Relaxed point defects in Bi2Ga4O9 (Pbam)

Each is one defect in a periodic cell, named by the atoms that it adds and removes. Nearby atoms may have rearranged, and its site needn't be the most stable one. Unless it was free, the lattice is the bulk crystal's, which may come from another functional.

O in place of one Ga atom (Bi8Ga15O37, charge -1), loosely relaxed in r2SCAN:
60
Lattice="7.9643 0 5.9055 -7.9643 0 5.9055 0 -8.3118 5.9055" pbc="T T T"
Ga 1.182 -2.776 3.002
O -1.01 -0.894 2.978
O 3.879 -0.036 3.164
O -0.037 -4.105 3.315
O -3.067 -2.371 4.365
O 1.092 -1.718 4.526
Ga -0.005 -0.084 4.457
Bi 1.439 -5.531 5.822
O -2.867 -4.654 5.843
O 2.9 -3.584 5.774
Bi -1.491 -2.775 5.782
Bi -5.545 -1.39 5.762
Bi 2.836 -1.386 5.782
O -1.121 -0.63 6.03
O 6.706 -0.475 5.986
O 5.012 -2.439 7.19
O 2.946 -5.827 7.337
Ga 4.08 -4.111 7.287
O -3.025 -2.382 7.264
O -0.985 -6.479 7.443
Ga -4.04 -4.12 7.375
O -6.912 -1.705 7.388
Ga -0.028 -8.295 7.474
O 1.453 -1.728 7.46
O 1.528 -3.028 8.139
O 2.884 -3.17 8.633
Ga -5.114 -6.942 8.745
Ga 5.184 -1.37 8.673
Ga 2.74 -6.935 8.839
O -2.895 -4.889 8.765
O 4.985 -4.842 8.833
O -5.049 -3.409 8.85
Ga -2.814 -1.328 8.79
O -1.118 -0.62 8.824
O 0.996 -7.517 8.931
Ga 6.744 -5.46 8.928
Ga -1.207 -5.564 9.084
O -0.145 -4.431 10.006
Ga -3.899 -4.197 10.222
O 2.851 -5.78 10.294
Ga 3.891 -4.141 10.261
O -2.83 -2.472 10.265
O -1.303 -6.916 10.367
O 6.903 -6.536 10.437
O -4.916 -5.976 10.35
O 0.714 -1.669 10.528
Bi -1.108 -2.79 11.534
Bi 1.26 -5.486 11.714
O -2.747 -4.815 11.742
O 2.701 -3.569 11.73
O 1.2 -7.78 11.864
O -6.813 -7.675 11.882
Bi -2.652 -6.973 11.978
Bi 5.359 -6.893 11.991
O 2.966 -5.82 13.183
O -0.987 -6.487 13.28
Ga 0.053 -8.259 13.387
O 4.136 -8.199 14.252
O 1.109 -7.557 14.823
Ga -0.087 -8.248 16.241

O in place of one Ga atom (Bi8Ga15O37, charge -3), loosely relaxed in r2SCAN:
60
Lattice="7.9643 0 5.9055 -7.9643 0 5.9055 0 -8.3118 5.9055" pbc="T T T"
O -1.313 -0.562 1.795
Ga 1.206 -2.84 3.015
O -1.045 -1.016 3.216
O -0.032 -4.111 3.423
O 1.212 -1.6 4.403
O -3.023 -2.389 4.459
O 6.419 -0.491 5.357
Bi -1.392 -2.76 5.834
Bi 1.323 -5.697 5.87
O -2.732 -4.644 5.86
O 2.805 -3.614 5.864
O -1.12 -0.549 5.87
Bi 2.701 -1.434 5.983
Bi -5.506 -1.361 6.082
O 2.975 -5.953 7.323
O -0.636 -5.91 7.261
O -2.907 -2.451 7.335
O 4.831 -2.467 7.325
O -7.035 -2.115 7.269
Ga -3.97 -4.158 7.373
Ga 3.952 -4.222 7.371
O 1.059 -1.811 7.365
O -4.127 -0.173 8.598
O 3.796 -0.107 8.627
O -1.054 -0.732 8.732
Ga -5.182 -6.921 8.801
O -2.856 -4.931 8.785
O 5.102 -4.862 8.795
O -5.033 -3.486 8.845
Ga 5.058 -1.367 8.808
Ga 2.87 -6.978 8.884
O 2.859 -3.567 8.862
Ga 1.195 -2.797 8.95
Ga -2.775 -1.382 8.877
Ga -1.059 -5.402 8.98
O 1.102 -7.035 9.312
O -0.047 -4.001 9.532
Ga 0.092 -8.26 10.281
O -1.224 -6.71 10.292
Ga -3.923 -4.21 10.258
Ga 4.054 -4.17 10.276
O 6.997 -6.51 10.424
O -4.859 -5.985 10.363
O 3.312 -6.018 10.438
O -2.984 -2.488 10.351
O 1.049 -1.638 10.376
Bi 1.511 -5.634 11.547
O -6.763 -7.791 11.697
O 2.832 -3.626 11.729
O -2.789 -4.768 11.792
O 1.251 -7.791 11.905
Bi -2.649 -6.919 11.855
Bi -1.362 -2.473 11.936
Bi 5.701 -6.842 12.158
O -1.002 -6.511 13.225
O 2.958 -5.853 13.199
Ga 0.023 -8.289 13.288
O 1.024 -7.47 14.727
Ga -1.137 -5.487 14.787
Ga -0.013 -8.271 16.148

O in place of one Ga atom (Bi8Ga15O37, charge -5), loosely relaxed in r2SCAN:
60
Lattice="7.9643 0 5.9055 -7.9643 0 5.9055 0 -8.3118 5.9055" pbc="T T T"
Ga -2.892 -1.199 3.048
O -1.073 -1.533 3.539
Ga 0.06 -0.108 4.212
O 1.296 -1.701 4.412
O -3.3 -2.371 4.538
Bi -1.435 -2.675 5.572
O -2.808 -4.622 5.83
Bi 1.305 -5.65 5.927
O 2.836 -3.579 5.892
Bi 2.806 -1.445 5.932
O -1.158 -0.54 5.901
Bi -5.392 -1.344 5.987
Bi 6.567 -2.077 6.464
O -0.79 -6.029 7.15
O 3.002 -5.987 7.32
O -2.841 -2.423 7.34
O -7.027 -1.852 7.259
O 1.143 -1.809 7.315
Ga 0.08 -0.053 7.28
Ga 3.964 -4.235 7.411
Ga -3.875 -4.118 7.384
O 4.605 -2.411 7.52
O 5.826 -0.243 7.506
O -0.914 -0.816 8.68
O -7.778 -4.245 8.826
O -4.949 -3.369 8.799
Ga -6.702 -2.785 8.806
O 1.053 -7.482 8.875
Ga 2.791 -7.03 8.873
Ga -5.087 -6.881 8.929
Ga -1.088 -5.497 8.876
O -2.851 -4.9 8.851
O 5.114 -4.864 8.861
O 2.775 -3.7 8.859
Ga 1.164 -2.84 8.884
Ga -2.665 -1.382 8.901
O -0.001 -4.137 9.391
O -4.049 -8.223 9.594
O -1.148 -6.777 10.227
O 7.222 -6.429 10.317
O -5.006 -5.724 10.344
Ga 3.928 -4.197 10.303
Ga -3.883 -4.097 10.303
O 1.174 -1.666 10.309
O 3.017 -5.964 10.408
O -3.001 -2.357 10.46
O -1.301 -0.421 11.105
O -6.578 -7.725 11.507
O 1.221 -7.795 11.73
Bi -2.644 -6.939 11.777
Bi 1.451 -5.6 11.834
O -2.779 -4.765 11.829
O 2.744 -3.645 11.842
Bi 5.636 -6.929 11.879
O -0.995 -6.58 13.176
O 3.08 -5.937 13.238
O 1.181 -7.545 14.55
O -3.86 -8.296 14.648
Ga -1.123 -5.494 14.682
Ga 0.18 -8.264 16.007

O in place of one Ga atom (Bi8Ga15O37, charge +2, atomic moments summing to 0.8 μB), loosely relaxed in r2SCAN:
60
Lattice="7.9643 0 5.9055 -7.9643 0 5.9055 0 -8.3118 5.9055" pbc="T T T"
Ga -0.002 -0.007 1.529
Ga 1.144 -2.797 2.988
O -1.005 -0.846 2.966
O -0.075 -4.096 3.345
O 3.823 -0.102 3.381
O -3.057 -2.37 4.409
Ga 0.05 -0.054 4.414
O 1.126 -1.706 4.508
Bi 2.955 -1.355 5.571
Bi 1.409 -5.584 5.804
O 2.863 -3.575 5.819
Bi -1.466 -2.719 5.827
O -2.817 -4.677 5.891
Bi -5.387 -1.394 5.893
O 6.75 -0.557 5.914
O -1.133 -0.561 5.957
O -0.979 -6.536 7.332
O 2.951 -5.848 7.338
Ga 4.042 -4.158 7.269
O 5.023 -2.463 7.258
O -3.067 -2.332 7.265
O -6.942 -1.755 7.329
Ga -4.038 -4.111 7.394
O 1.311 -1.986 7.494
O 1.517 -2.744 8.555
O 2.856 -3.039 8.732
Ga 5.189 -1.342 8.745
O -2.889 -4.841 8.769
O 4.947 -4.805 8.827
Ga -2.823 -1.325 8.817
O -1.096 -0.695 8.786
O 1.039 -7.545 8.866
Ga 2.765 -6.934 8.867
Ga -1.256 -5.632 8.915
Ga 6.709 -5.429 8.92
O -5.075 -3.401 8.854
O -0.031 -4.481 9.75
Ga -3.97 -4.218 10.216
O -4.935 -5.981 10.335
O 2.914 -5.791 10.321
Ga 3.974 -4.159 10.329
O -2.984 -2.413 10.347
O -1.129 -6.748 10.382
O 6.873 -6.582 10.374
O 0.84 -1.724 10.523
Bi 1.344 -5.525 11.746
O -2.763 -4.772 11.719
O 2.754 -3.562 11.743
Bi -1.322 -2.765 11.713
O -6.815 -7.744 11.797
O 1.21 -7.76 11.858
Bi -2.638 -6.94 11.853
Bi 5.331 -6.903 11.9
O 2.927 -5.816 13.204
Ga -0.045 -8.139 13.327
O -1.054 -6.47 13.273
O 4.161 -8.187 14.322
Ga 2.833 -6.985 14.652
O 1.116 -7.671 14.76
Ga -0.079 -8.266 16.179

O in place of one Ga atom (Bi8Ga15O37, charge -2, atomic moments summing to 0.9 μB), loosely relaxed in r2SCAN:
60
Lattice="7.9643 0 5.9055 -7.9643 0 5.9055 0 -8.3118 5.9055" pbc="T T T"
O -2.023 -0.215 2.712
Ga 1.215 -2.898 3.03
O -0.912 -0.872 3.073
O 0.071 -4.239 3.504
O 1.14 -1.612 4.395
O -2.953 -2.362 4.451
O 6.668 -0.55 5.732
Bi 1.372 -5.666 5.841
O 2.826 -3.616 5.83
Bi -1.315 -2.734 5.815
O -2.671 -4.655 5.863
O -1.12 -0.538 5.865
Bi 2.643 -1.42 5.994
Bi -5.553 -1.393 6.155
O 4.989 -2.48 7.21
O -0.635 -6.073 7.259
O 2.996 -5.858 7.338
Ga -3.918 -4.171 7.344
Ga 4.041 -4.204 7.303
O -2.868 -2.456 7.283
O -7.134 -2.144 7.306
O 0.963 -1.838 7.33
O 3.331 -0.314 8.383
O -4.143 -0.167 8.488
Ga 2.914 -6.946 8.846
O -2.791 -4.902 8.778
O 5.159 -4.803 8.774
O -4.991 -3.436 8.794
O 3.056 -3.267 8.811
Ga 4.528 -1.612 8.758
Ga -2.801 -1.387 8.802
O -1.08 -0.74 8.824
Ga -1.003 -5.44 8.94
Ga 1.257 -2.755 8.926
O 1.177 -6.998 9.369
O 0.142 -4.105 9.447
Ga -3.912 -4.197 10.215
Ga 0.161 -8.203 10.349
O -4.854 -5.985 10.285
Ga 4.138 -4.167 10.28
O -2.954 -2.447 10.308
O -1.1 -6.647 10.362
O 6.889 -6.607 10.422
O 3.366 -5.97 10.386
O 1.043 -1.656 10.388
Bi 1.55 -5.6 11.502
O -6.638 -7.771 11.658
O -2.772 -4.783 11.726
O 2.867 -3.64 11.69
Bi -2.644 -6.939 11.786
Bi -1.284 -2.638 11.753
O 1.26 -7.793 11.963
Bi 5.652 -6.87 12.15
O -1.078 -6.552 13.232
O 3 -5.858 13.178
Ga -0.032 -8.278 13.336
Ga 2.681 -6.934 14.65
O 0.897 -7.368 14.764
Ga -1.116 -5.545 14.806
Ga -0.014 -8.291 16.231

O in place of one Bi atom (Bi7Ga16O37, charge +1), loosely relaxed in r2SCAN:
60
Lattice="7.9643 0 5.9055 -7.9643 0 5.9055 0 -8.3118 5.9055" pbc="T T T"
Ga 1.144 -2.767 2.865
O -1.071 -0.743 2.937
O -3.981 -0.037 3.318
O 0.962 -1.764 4.439
Ga -0.042 -0.013 4.391
O -2.945 -2.519 4.456
O -2.831 -4.74 5.913
O 2.817 -3.575 5.883
Bi -1.371 -2.823 5.906
Bi -5.212 -1.46 5.911
Bi 2.531 -1.452 5.888
O -1.257 -0.619 5.89
O 7.037 -0.4 5.903
O 4.977 -2.346 7.316
O 0.967 -1.776 7.348
O -6.83 -1.548 7.328
O -1.005 -6.489 7.394
O 3.296 -5.933 7.353
Ga 3.927 -4.067 7.386
O -2.936 -2.542 7.37
Ga -0.064 -0.043 7.378
Ga 0.001 -8.215 7.506
Ga -4.007 -4.234 7.463
O -4.059 -0.105 8.539
Ga 2.831 -6.988 8.842
O 5.011 -4.916 8.807
Ga -2.798 -1.37 8.814
O 1.066 -7.489 8.881
Ga -1.199 -5.445 8.939
O -5.108 -3.467 8.866
O 2.858 -3.441 8.873
Ga 1.132 -2.774 8.934
Ga 5.171 -1.378 8.892
O -1.073 -0.76 8.851
O -3.023 -5.001 8.97
O -0.185 -3.976 9.34
O 6.974 -6.503 10.308
Ga 3.941 -4.207 10.284
Ga -3.973 -3.997 10.331
O -0.995 -6.587 10.401
O 2.974 -5.948 10.391
O -2.958 -2.319 10.406
O 1.145 -1.552 10.372
O -5.042 -6.036 10.543
O -5.935 -6.178 11.616
O -6.444 -7.43 11.671
O 1.119 -7.787 11.802
Bi -2.627 -6.867 11.789
Bi 5.48 -6.874 11.799
Bi 1.339 -5.617 11.795
O -2.739 -4.638 11.79
O 2.785 -3.612 11.827
Bi -1.339 -2.751 11.831
O -1.061 -6.621 13.219
O 2.954 -5.957 13.254
O -0.143 -4.005 14.249
O 1.029 -7.513 14.681
Ga 2.792 -7.093 14.7
Ga -1.163 -5.464 14.675
Ga -0.003 -8.244 16.097

O in place of one Bi atom (Bi7Ga16O37, charge -1), loosely relaxed in r2SCAN:
60
Lattice="7.9643 0 5.9055 -7.9643 0 5.9055 0 -8.3118 5.9055" pbc="T T T"
Ga 1.182 -2.727 2.853
O -1.036 -0.727 2.925
O -4.052 -0.076 3.186
O 3.88 -0.191 3.513
O 1.006 -1.742 4.426
O -2.985 -2.392 4.551
Bi 2.63 -1.463 5.844
Bi -5.246 -1.406 5.771
O 2.833 -3.614 5.945
O -1.173 -0.589 5.884
O 6.938 -0.481 5.885
O -2.819 -4.708 5.987
Bi -1.363 -2.77 6.029
O 4.97 -2.332 7.341
O 1.019 -1.709 7.298
O -6.802 -1.525 7.296
Ga 0.047 -8.178 7.43
O -1.051 -6.561 7.359
O 3.573 -6.207 7.42
Ga 3.909 -4.296 7.443
O -2.995 -2.418 7.407
Ga -4.018 -4.183 7.486
O -0.327 -3.893 8.725
O 1.116 -7.48 8.844
Ga 1.128 -2.8 8.803
O -1.081 -0.734 8.832
Ga 2.916 -7.033 8.903
Ga -1.22 -5.476 8.873
O 5.158 -4.672 8.914
O 2.824 -3.536 8.86
O -5.079 -3.44 8.91
Ga 5.194 -1.357 8.906
O -3.053 -5.052 8.962
Ga -2.792 -1.381 8.954
Ga 0.008 -8.28 10.272
O 6.89 -6.536 10.287
Ga 3.995 -4.147 10.317
O 1.086 -1.667 10.316
O -0.925 -6.51 10.387
O 3.01 -5.88 10.406
Ga -4.012 -4.124 10.381
O -2.886 -2.492 10.43
O -5.052 -6.102 10.516
O -6.314 -6.141 11.262
O -6.633 -7.526 11.573
O 1.184 -7.739 11.776
Bi -2.68 -6.865 11.818
Bi 5.4 -6.885 11.766
Bi 1.352 -5.584 11.782
O -2.758 -4.703 11.835
O 2.803 -3.558 11.838
Bi -1.363 -2.743 11.938
O -1.071 -6.59 13.228
Ga -0.026 -8.31 13.27
O 2.924 -5.898 13.25
O -0.015 -4.042 14.217
O 1.025 -7.508 14.667
Ga 2.778 -7.009 14.728
Ga -1.14 -5.423 14.692
Ga -0.004 -8.232 16.111

O in place of one Bi atom (Bi7Ga16O37, charge -3), loosely relaxed in r2SCAN:
60
Lattice="7.9643 0 5.9055 -7.9643 0 5.9055 0 -8.3118 5.9055" pbc="T T T"
Ga -2.782 -1.302 3.027
O -1.047 -0.697 2.955
O 3.978 -0.137 3.383
Ga 0.032 -0.017 4.389
O -2.915 -2.418 4.515
O 1.02 -1.811 4.461
O -2.769 -4.722 5.944
Bi -1.29 -2.804 5.903
Bi 2.623 -1.491 5.88
O -1.142 -0.628 5.923
O 6.777 -0.54 5.945
O 2.867 -3.59 5.964
Bi -5.424 -1.327 5.978
O 3.443 -6.18 7.341
O 1.004 -1.815 7.33
Ga 0.077 -8.22 7.413
O -1.054 -6.574 7.385
Ga 3.92 -4.318 7.444
Ga -3.941 -4.153 7.44
O -2.776 -2.491 7.409
O 4.941 -2.339 7.402
O -6.923 -1.751 7.422
Ga -0.004 -0.057 7.436
O -4.883 -3.186 8.809
O 1.13 -7.547 8.885
Ga 2.907 -7.028 8.859
Ga -5.191 -6.916 8.862
Ga -1.207 -5.543 8.926
O -2.99 -5.016 8.937
O 5.106 -4.84 8.937
O 2.879 -3.508 8.863
Ga -6.758 -3.034 8.894
Ga 1.16 -2.845 8.885
O -1.031 -0.769 8.915
Ga -2.749 -1.438 8.962
O -0.108 -4.114 9.123
O -3.941 -8.204 9.211
O -6.689 -4.935 9.654
O -5.41 -5.561 10.146
O 6.916 -6.591 10.337
Ga -4.012 -4.089 10.332
Ga 4.006 -4.138 10.321
O -0.961 -6.595 10.436
O 2.987 -5.9 10.373
O 1.069 -1.762 10.391
O -2.887 -2.489 10.474
O -6.747 -7.851 11.808
O 1.184 -7.771 11.821
Bi 5.405 -6.923 11.791
Bi 1.403 -5.577 11.77
O -2.775 -4.754 11.826
O 2.831 -3.617 11.83
Bi -2.643 -6.91 11.883
Bi -1.332 -2.752 12.036
O 2.985 -5.916 13.208
O -1.046 -6.631 13.302
O -0.389 -3.828 14.187
O 1.113 -7.677 14.719
Ga -1.093 -5.434 14.773
Ga 0.063 -8.257 16.238

O in place of one Bi atom (Bi7Ga16O37, charge -2, atomic moments summing to 0.8 μB), loosely relaxed in r2SCAN:
60
Lattice="7.9643 0 5.9055 -7.9643 0 5.9055 0 -8.3118 5.9055" pbc="T T T"
Ga 1.191 -2.822 2.924
O -1.025 -0.72 2.925
Ga -2.755 -1.342 2.996
O 3.907 -0.161 3.413
O -2.94 -2.4 4.523
O 0.993 -1.785 4.468
Bi -1.356 -2.781 5.946
Bi 2.609 -1.474 5.878
Bi -5.417 -1.294 5.89
O -1.177 -0.613 5.903
O 6.773 -0.524 5.907
O -2.813 -4.705 5.958
O 2.905 -3.579 5.951
O 0.999 -1.792 7.32
Ga 0.077 -8.173 7.383
O -1.065 -6.557 7.368
O 3.501 -6.151 7.374
Ga 3.961 -4.271 7.441
O -2.89 -2.454 7.418
O 4.993 -2.363 7.367
O -6.924 -1.685 7.363
Ga -0.031 -0.04 7.399
Ga -4 -4.148 7.453
O 1.119 -7.518 8.868
Ga 2.898 -7.004 8.867
Ga -1.213 -5.52 8.907
O -3.004 -4.999 8.925
O 5.156 -4.722 8.933
O 2.88 -3.493 8.854
O -5.006 -3.347 8.892
Ga 1.156 -2.839 8.861
Ga -2.761 -1.376 8.943
O -1.041 -0.749 8.887
O -3.97 -8.301 9.131
O -0.131 -4.083 9.143
Ga 0.008 -8.293 10.278
O 6.884 -6.576 10.328
O -5.208 -5.777 10.267
Ga 3.982 -4.121 10.327
O 1.051 -1.726 10.348
O -0.984 -6.591 10.405
O 2.996 -5.877 10.381
O -6.482 -5.36 10.379
Ga -3.941 -4.073 10.362
O -2.849 -2.472 10.43
O -6.749 -7.819 11.774
O 1.167 -7.754 11.807
Bi -2.683 -6.899 11.836
Bi 5.38 -6.901 11.789
Bi 1.364 -5.545 11.763
O -2.736 -4.737 11.812
O 2.789 -3.592 11.841
Bi -1.315 -2.715 11.938
O 2.935 -5.894 13.232
O -1.113 -6.652 13.268
O 0.015 -4.142 14.265
O 1.061 -7.603 14.687
Ga 2.779 -7.027 14.678
Ga -1.145 -5.481 14.733
Ga 0.042 -8.225 16.214

Ga in place of one O atom (Bi8Ga17O35, charge +1), loosely relaxed in r2SCAN:
60
Lattice="7.9643 0 5.9055 -7.9643 0 5.9055 0 -8.3118 5.9055" pbc="T T T"
Ga -0.116 -0.092 1.645
Ga 1.22 -2.808 3.053
O -1.178 -0.76 3.079
O 0.119 -4.218 3.567
O -3.389 -2.184 4.415
O 1.038 -1.673 4.505
Bi -1.557 -2.56 5.609
O -2.787 -4.722 5.822
O 2.69 -3.68 5.861
Bi 2.673 -1.388 5.925
O 6.906 -0.561 5.934
Bi 0.584 -4.713 6
Bi -5.347 -1.484 6.039
O -1.104 -0.448 5.974
O -1.035 -6.614 7.328
O 3.227 -6.122 7.281
O -2.945 -2.454 7.281
O 5.005 -2.5 7.277
Ga 3.961 -4.261 7.373
Ga -3.935 -4.173 7.383
O -7.073 -1.826 7.402
O 1.105 -1.686 7.365
O 3.958 -0.025 8.087
O 0.141 -4.258 8.538
Ga 5.036 -1.337 8.729
O 1.031 -7.564 8.816
Ga 2.824 -7.06 8.839
Ga -1.152 -5.522 8.848
O -2.87 -4.894 8.819
O 2.873 -3.568 8.769
Ga -2.777 -1.422 8.822
O -4.175 -0.275 8.763
O 5.14 -4.821 8.857
O -5.045 -3.494 8.85
Ga 1.213 -2.79 8.853
O -1.069 -0.718 8.857
Ga 3.942 -4.188 10.233
Ga 0.051 -8.273 10.339
O 3.019 -5.975 10.335
Ga -4.008 -4.265 10.266
Ga 0.012 -0.025 10.277
O 6.986 -6.61 10.448
O -0.942 -6.523 10.398
O -4.673 -6.206 10.356
O -2.945 -2.468 10.355
O 1.042 -1.744 10.395
Ga -5.859 -6.867 11.746
Bi 1.422 -5.573 11.749
O 1.285 -7.753 11.83
Bi 5.319 -6.917 11.825
O -2.803 -4.71 11.773
O 2.779 -3.685 11.769
Bi -1.394 -2.796 11.767
Bi -2.5 -6.879 11.889
O 2.975 -5.852 13.203
O -0.872 -6.46 13.285
Ga 0.083 -8.299 13.363
Ga 2.875 -7.013 14.639
O 1.12 -7.563 14.815
Ga -1.115 -5.503 14.859

Ga in place of one O atom (Bi8Ga17O35, charge +3), loosely relaxed in r2SCAN:
60
Lattice="7.9643 0 5.9055 -7.9643 0 5.9055 0 -8.3118 5.9055" pbc="T T T"
O -1.149 -0.531 2.944
O 3.815 -0.181 3.012
O 0.998 -1.732 4.444
O -3.05 -2.337 4.483
Bi -1.279 -2.734 5.679
Bi 1.426 -5.552 5.948
O -2.791 -4.697 5.855
O 2.853 -3.574 5.884
Bi -5.367 -1.382 5.891
Bi 2.565 -1.406 5.888
O -1.165 -0.596 5.921
O 6.826 -0.578 5.886
O -1.133 -6.614 7.259
O 4.941 -2.348 7.344
O 0.979 -1.79 7.286
O -6.921 -1.662 7.343
Ga 0.048 -8.253 7.377
O 3.011 -5.904 7.361
Ga -3.949 -4.191 7.378
Ga 0.034 -0.016 7.421
Ga 3.98 -4.141 7.452
O -2.503 -2.676 7.543
Ga -6.645 -2.765 8.824
O -3.606 -7.906 8.865
O 1.017 -7.491 8.862
Ga 2.78 -6.973 8.879
Ga -5.185 -6.882 8.863
Ga -2.036 -6.798 8.851
O -2.778 -5.005 8.862
O 5.079 -4.872 8.88
Ga -1.342 -3.707 8.879
O 2.819 -3.438 8.858
O -4.883 -3.346 8.865
Ga 1.077 -2.814 8.86
Ga -2.765 -1.301 8.89
Ga 5.141 -1.334 8.861
O -1.076 -0.61 8.87
O -2.505 -2.691 10.195
Ga 0.033 -8.272 10.327
O 7.148 -6.453 10.342
Ga 3.948 -4.142 10.287
O -1.141 -6.631 10.449
O 2.984 -5.889 10.383
O -4.992 -5.842 10.381
Ga -3.927 -4.181 10.357
O 1.008 -1.765 10.416
Bi 5.43 -6.857 11.545
O -6.733 -7.721 11.792
O 1.209 -7.747 11.816
Bi 1.399 -5.565 11.805
O -2.766 -4.713 11.888
O 2.829 -3.56 11.854
Bi -2.574 -6.883 12.039
Bi -1.226 -2.739 12.097
O 2.967 -5.853 13.247
O -0.874 -6.533 13.264
O -0.062 -3.934 14.456
Ga -1.107 -5.4 14.731
O 1.208 -7.743 14.753
Ga 0.054 -8.31 16.198

Ga in place of one O atom (Bi8Ga17O35, charge +5), loosely relaxed in r2SCAN:
60
Lattice="7.9643 0 5.9055 -7.9643 0 5.9055 0 -8.3118 5.9055" pbc="T T T"
Ga -0.068 -0.113 1.331
Ga 1.122 -2.851 2.877
O -0.971 -0.691 2.891
Ga -2.729 -1.334 3
O 4.229 -0.031 3.421
O -2.87 -2.578 4.386
O 0.957 -1.79 4.41
Ga -0.123 -0.174 4.485
Bi 1.257 -5.612 5.693
Bi 2.598 -1.442 5.746
O 6.733 -0.611 5.817
O -2.856 -4.776 5.903
O 2.759 -3.646 5.94
Bi -5.29 -1.399 5.924
O -1.306 -0.649 5.892
Bi -1.437 -2.85 5.983
O 1.011 -1.739 7.19
O -0.869 -6.604 7.315
Ga 3.978 -4.023 7.368
O -3.051 -2.455 7.354
O 4.995 -2.404 7.396
O -6.789 -1.546 7.446
Ga -0.02 -0.058 7.369
Ga -4.062 -4.215 7.451
O 2.539 -5.989 7.552
Ga -1.306 -5.609 8.819
O 4.844 -5.182 8.826
Ga 0.93 -2.45 8.841
O -0.892 -1.065 8.831
Ga -5.095 -7.057 8.906
Ga 3.705 -6.743 8.867
O -2.964 -4.954 8.865
Ga 1.678 -5.036 8.903
O 0.058 -4.232 8.851
O -5.144 -3.535 8.886
O 2.743 -3.474 8.865
Ga -2.706 -1.498 8.911
O -3.765 -8.227 9.354
O 2.653 -5.865 10.25
Ga 0.021 -0.027 10.248
O -0.916 -6.631 10.316
O 6.965 -6.585 10.308
Ga -4.035 -4.21 10.315
O -4.98 -5.959 10.427
Ga 3.944 -4.1 10.402
O -2.976 -2.551 10.406
O 1.019 -1.741 10.493
Bi -2.621 -6.979 11.618
O 1.129 -7.808 11.708
O -6.799 -7.757 11.767
Bi 5.423 -6.963 11.804
O 2.74 -3.615 11.845
Bi -1.408 -2.851 11.842
O -2.828 -4.768 11.882
Bi 1.244 -5.653 12.122
O -1.065 -6.717 13.207
O 3.009 -6.042 13.242
O -0.119 -4.154 14.258
O 1.105 -7.636 14.705
Ga -1.21 -5.561 14.657

Ga in place of one O atom (Bi8Ga17O35, charge -1), loosely relaxed in r2SCAN:
60
Lattice="7.9643 0 5.9055 -7.9643 0 5.9055 0 -8.3118 5.9055" pbc="T T T"
Ga -0.095 -0.167 1.467
Ga 1.148 -2.801 2.956
O -1.059 -0.93 3.011
O -3.34 -2.242 4.508
O 1.091 -1.741 4.501
Ga -0.024 -0.146 4.473
O 6.767 -0.638 5.818
Bi 1.43 -5.547 5.85
O -2.899 -4.662 5.902
O 2.844 -3.598 5.908
Bi -1.35 -2.854 5.9
Bi 2.708 -1.363 5.952
Bi -5.192 -1.335 5.975
O -1.154 -0.633 5.998
O 2.985 -5.943 7.322
O 4.999 -2.485 7.336
O -3.19 -2.217 7.305
O -1.272 -6.933 7.418
Ga 3.965 -4.165 7.435
Ga -4.002 -4.057 7.446
O -6.892 -1.693 7.368
O 1.137 -1.617 7.392
O 3.946 -0.025 8.396
Ga -0.962 -3.768 8.481
Ga -5.138 -6.972 8.814
Ga -0.384 -6.002 8.771
O -2.713 -4.591 8.815
O 2.753 -3.495 8.812
Ga 5.102 -1.375 8.843
O 0.943 -7.486 8.859
Ga 2.75 -6.902 8.911
O 4.999 -4.866 8.916
O -5.102 -3.467 8.916
Ga -2.84 -1.274 8.888
O -1.101 -0.624 8.901
Ga 1.113 -2.648 8.967
O 3.905 -8.26 9.218
Ga -3.923 -4.131 10.281
Ga 3.85 -4.071 10.303
O -1.003 -6.733 10.41
O 6.957 -6.461 10.44
O -4.838 -5.956 10.361
O 2.829 -5.795 10.4
O -2.982 -2.378 10.411
O 1.22 -1.481 10.382
O 1.211 -7.73 11.829
Bi -2.6 -6.916 11.794
Bi 5.269 -6.886 11.766
O -2.773 -4.746 11.804
Bi -1.344 -2.809 11.778
O -6.844 -7.672 11.883
Bi 1.324 -5.534 11.942
O 2.71 -3.519 11.864
O 3.013 -5.831 13.249
O -1.076 -6.584 13.261
Ga 0.011 -8.303 13.357
O 0.005 -4.171 14.384
O 1.036 -7.403 14.767
Ga -1.213 -5.471 14.767
Ga 0.023 -8.225 16.227

Ga in place of one O atom (Bi8Ga17O35, charge -3), loosely relaxed in r2SCAN:
60
Lattice="7.9643 0 5.9055 -7.9643 0 5.9055 0 -8.3118 5.9055" pbc="T T T"
Ga -0.028 -0.141 1.511
Ga 1.141 -2.776 3
O -1.025 -0.977 2.962
O 0.13 -4.224 3.393
Ga -0.027 -0.13 4.429
O -3.166 -2.237 4.54
O 1.135 -1.696 4.511
O 6.849 -0.672 5.788
O -2.827 -4.779 5.934
O 2.781 -3.568 5.902
Bi 2.855 -1.382 5.869
Bi 1.302 -5.525 5.968
Bi -5.139 -1.383 6.003
O -1.101 -0.627 6.089
Bi -1.251 -2.872 6.203
O 4.869 -2.352 7.217
O 2.969 -5.851 7.349
O -3.153 -2.406 7.317
O -6.875 -1.779 7.332
O -1.231 -6.871 7.367
Ga -4.088 -4.204 7.393
Ga 4.052 -4.126 7.383
O 1.358 -1.469 7.392
Ga 2.753 -6.972 8.827
Ga -5.078 -6.85 8.815
O -3.25 -5.245 8.826
O 5.148 -4.87 8.847
O -5.117 -3.47 8.843
O 3.07 -3.408 8.835
Ga -2.733 -1.384 8.85
Ga 5.109 -1.395 8.814
O 1.006 -7.582 8.866
Ga -1.425 -5.772 8.873
Ga -0.564 -3.666 8.859
Ga 1.427 -2.647 8.867
O -1.049 -0.577 8.863
O 2.992 -5.867 10.317
Ga -4.079 -4.214 10.279
Ga 4.082 -4.081 10.293
O 1.386 -1.451 10.323
O -1.297 -6.913 10.353
O 6.979 -6.562 10.443
O -3.165 -2.394 10.373
O -5.077 -5.94 10.468
Bi -1.262 -2.9 11.539
Bi 1.316 -5.511 11.619
O 1.163 -7.657 11.719
Bi 5.322 -7.003 11.724
O -2.828 -4.783 11.741
O 2.791 -3.558 11.758
O -6.807 -7.688 11.93
Bi -2.607 -6.981 12.017
O 2.804 -5.848 13.13
O -0.918 -6.446 13.212
Ga 0.153 -8.251 13.343
O 4.059 -8.212 14.396
O -3.918 -8.263 14.649
O 1.089 -7.387 14.784
Ga -1.083 -5.489 14.816
Ga 0.118 -8.276 16.22
